Relaxed structures: P63/mmc Re(10-10) on Pnma Ca2Ge(001)

6 cells of Re(10-10) on 2 of Ca2Ge(001), with [1-21-1] along [1-10]; the film is strained by +4.3% and −4.0% in the plane and +0.4% along its normal. The learned potential PET-MAD placed the film on the substrate, for up to three pairs of terminations. DFT then relaxed up to 6 Å on each side of the interface, with the rest of the substrate held and the rest of the film rigid, and the same atoms of each slab alone.

The interface (Ca40Ge20Re60), relaxed in r2SCAN+rVV10:
120
Lattice="4.8228 7.6155 0 -4.8228 7.6155 0 0 0 46.08" pbc="T T F"
Ca -1.206 3.532 6.534
Ca -1.206 11.148 6.534
Ge 1.203 1.95 7.192
Ca -3.626 6.615 7.192
Ca 1.197 6.615 7.192
Ge 1.203 9.566 7.192
Ca -1.208 8.698 8.694
Ca 3.615 8.698 8.694
Ge -1.214 5.694 8.817
Ge -1.214 13.31 8.817
Ca 1.204 3.701 9.584
Ca 1.204 11.317 9.584
Ca -3.615 7.516 10.863
Ca 1.208 7.516 10.863
Ge -1.206 1.931 11.542
Ge -1.206 9.546 11.542
Ca -1.206 4.983 11.783
Ca -1.206 12.598 11.783
Ca 1.206 2.633 13.156
Ca 1.206 10.248 13.156
Ge 1.206 5.685 13.397
Ge 1.206 13.3 13.397
Ca -1.206 7.756 14.074
Ca 3.617 7.756 14.074
Ca -1.206 3.948 15.364
Ca -1.206 11.564 15.364
Ge -3.617 9.493 16.041
Ge 1.206 9.493 16.041
Ca -3.617 6.441 16.282
Ca 1.206 6.441 16.282
Ca -1.206 8.79 17.656
Ca 3.617 8.79 17.656
Ge -1.206 5.738 17.896
Ge 3.617 5.738 17.896
Ca 1.206 3.667 18.574
Ca 1.206 11.283 18.574
Ca -3.617 7.475 19.864
Ca 1.206 7.475 19.864
Ge -1.206 1.931 20.541
Ge -1.206 9.546 20.541
Ca -1.206 4.983 20.782
Ca -1.206 12.598 20.782
Ca 1.206 2.633 22.155
Ca 1.206 10.248 22.155
Ge 1.206 5.685 22.396
Ge 1.206 13.3 22.396
Ca -1.291 7.726 23.218
Ca 3.798 7.78 23.242
Ca -1.177 11.362 24.059
Ca -1.354 3.976 24.258
Ge 1.17 9.244 24.917
Ge 1.146 2.05 24.96
Ca 1.326 6.153 25.273
Ca -3.293 7.324 26.797
Ca 0.734 11.575 26.883
Ca 3.455 9.374 27.009
Ge -1.206 4.991 27.126
Ca 1.778 3.543 27.395
Ca -0.064 8.111 27.378
Ge 3.637 6.234 27.46
Re -2.478 3.987 29.411
Re -0.129 5.253 29.397
Re 2.166 6.549 29.439
Re 4.654 7.815 29.436
Re -2.54 9.025 29.526
Re -0.194 10.298 29.547
Re -0.141 12.826 30.035
Re -0.113 2.657 30.209
Re -2.61 6.518 30.185
Re 2.197 9.112 30.179
Re 2.257 4.015 30.289
Re -0.179 7.743 30.301
Re -1.322 4.606 31.71
Re 3.434 7.151 31.693
Re -3.789 8.396 31.82
Re -1.367 9.697 31.835
Re 1.075 10.979 31.777
Re 1.051 5.869 31.86
Re 1.033 13.485 32.517
Re 1.051 3.327 32.585
Re -1.384 7.122 32.606
Re 1.047 8.435 32.584
Re 3.459 9.677 32.558
Re -1.339 12.255 32.579
Re 2.26 11.585 34.146
Re -0.158 5.237 34.166
Re 2.249 6.526 34.162
Re 4.656 7.783 34.156
Re -2.574 9.05 34.178
Re -0.147 10.324 34.174
Re -0.157 2.707 34.976
Re 2.255 3.976 34.976
Re -2.568 6.515 34.976
Re -0.157 7.784 34.976
Re 2.255 9.053 34.976
Re -0.157 12.861 34.976
Re -1.366 4.609 36.554
Re 1.045 5.878 36.554
Re 3.457 7.147 36.554
Re -3.777 8.417 36.554
Re -1.366 9.686 36.554
Re 1.045 10.955 36.554
Re 1.054 3.339 37.389
Re -1.358 7.146 37.389
Re 1.054 8.416 37.389
Re 3.465 9.685 37.389
Re -1.358 12.223 37.389
Re 1.054 13.493 37.389
Re -0.154 5.242 38.958
Re 2.257 6.511 38.958
Re 4.669 7.781 38.958
Re -2.565 9.05 38.958
Re -0.154 10.319 38.958
Re 2.258 11.588 38.958
Re -0.159 2.702 39.614
Re 2.252 3.971 39.614
Re -2.57 6.51 39.614
Re -0.159 7.779 39.614
Re 2.252 9.048 39.614
Re -0.159 12.856 39.614

The strained slab of P63/mmc Re(10-10) alone (Re60), relaxed in r2SCAN+rVV10:
60
Lattice="4.8228 7.6155 0 -4.8228 7.6155 0 0 0 24" pbc="T T F"
Re -0.139 5.203 6.955
Re 2.272 6.472 6.955
Re 4.684 7.742 6.955
Re -2.55 9.01 6.955
Re -0.139 10.28 6.955
Re 2.273 11.549 6.955
Re -0.137 2.666 7.621
Re 2.275 3.934 7.621
Re -2.548 6.473 7.621
Re -0.137 7.743 7.621
Re 2.275 9.011 7.621
Re -0.137 12.82 7.621
Re -1.343 4.569 9.194
Re 1.068 5.84 9.194
Re 3.48 7.108 9.194
Re -3.755 8.378 9.194
Re -1.343 9.646 9.194
Re 1.068 10.917 9.194
Re 1.07 3.3 9.998
Re -1.341 7.107 9.998
Re 1.07 8.377 9.998
Re 3.482 9.645 9.998
Re -1.341 12.184 9.998
Re 1.07 13.454 9.998
Re -0.138 5.203 11.596
Re 2.274 6.472 11.595
Re 4.685 7.742 11.596
Re -2.549 9.011 11.595
Re -0.138 10.28 11.596
Re 2.274 11.549 11.595
Re -0.136 2.665 12.407
Re 2.275 3.934 12.407
Re -2.548 6.473 12.407
Re -0.136 7.742 12.407
Re 2.275 9.012 12.407
Re -0.136 12.819 12.407
Re -1.345 4.567 13.985
Re 1.066 5.836 13.985
Re 3.478 7.106 13.985
Re -3.757 8.375 13.985
Re -1.345 9.644 13.985
Re 1.066 10.913 13.985
Re 1.074 3.297 14.82
Re -1.337 7.105 14.82
Re 1.074 8.374 14.82
Re 3.486 9.643 14.82
Re -1.337 12.182 14.82
Re 1.074 13.451 14.82
Re -0.133 5.2 16.389
Re 2.278 6.47 16.389
Re 4.69 7.739 16.389
Re -2.545 9.008 16.389
Re -0.133 10.277 16.389
Re 2.278 11.547 16.389
Re -0.138 2.66 17.046
Re 2.273 3.929 17.046
Re -2.55 6.468 17.046
Re -0.138 7.737 17.046
Re 2.273 9.006 17.046
Re -0.138 12.814 17.046
